Relaxed crystal structures

PrRhTe (I41md), relaxed in r2SCAN:
{"group": "I4_1md", "cell": {"a": 4.3, "c": 15.874}, "sites": [["Pr", "4a", 0, 0, 0], ["Rh", "4a", 0, 0, 0.4235], ["Te", "4a", 0, 0, 0.586]]}

PrRhAs (I41md), relaxed in r2SCAN:
{"group": "I4_1md", "cell": {"a": 4.162, "c": 14.893}, "sites": [["Pr", "4a", 0, 0, 0], ["Rh", "4a", 0, 0, 0.4144], ["As", "4a", 0, 0, 0.5793]]}

NdRhAs (I41md), relaxed in r2SCAN:
{"group": "I4_1md", "cell": {"a": 4.128, "c": 14.91}, "sites": [["Nd", "4a", 0, 0, 0], ["Rh", "4a", 0, 0, 0.4152], ["As", "4a", 0, 0, 0.5794]]}

NdRhSi (I41md), relaxed in r2SCAN:
{"group": "I4_1md", "cell": {"a": 4.26, "c": 13.828}, "sites": [["Nd", "4a", 0, 0, 0], ["Rh", "4a", 0, 0, 0.4099], ["Si", "4a", 0, 0, 0.5813]]}

ThRuSi (I41md), relaxed in r2SCAN:
{"group": "I4_1md", "cell": {"a": 4.255, "c": 13.878}, "sites": [["Th", "4a", 0, 0, 0], ["Ru", "4a", 0, 0, 0.404], ["Si", "4a", 0, 0, 0.5773]]}

CaRhP (I41md), relaxed in r2SCAN:
{"group": "I4_1md", "cell": {"a": 4.146, "c": 13.29}, "sites": [["Ca", "4a", 0, 0, 0], ["Rh", "4a", 0, 0, 0.4136], ["P", "4a", 0, 0, 0.5846]]}

YRhSi (I41md), relaxed in r2SCAN:
{"group": "I4_1md", "cell": {"a": 4.153, "c": 13.671}, "sites": [["Y", "4a", 0, 0, 0], ["Rh", "4a", 0, 0, 0.4107], ["Si", "4a", 0, 0, 0.5814]]}

DyRhSi (I41md), relaxed in r2SCAN:
{"group": "I4_1md", "cell": {"a": 4.16, "c": 13.558}, "sites": [["Dy", "4a", 0, 0, 0], ["Rh", "4a", 0, 0, 0.4092], ["Si", "4a", 0, 0, 0.5809]]}

HoRhSi (I41md), relaxed in r2SCAN:
{"group": "I4_1md", "cell": {"a": 4.15, "c": 13.517}, "sites": [["Ho", "4a", 0, 0, 0], ["Rh", "4a", 0, 0, 0.4088], ["Si", "4a", 0, 0, 0.5807]]}
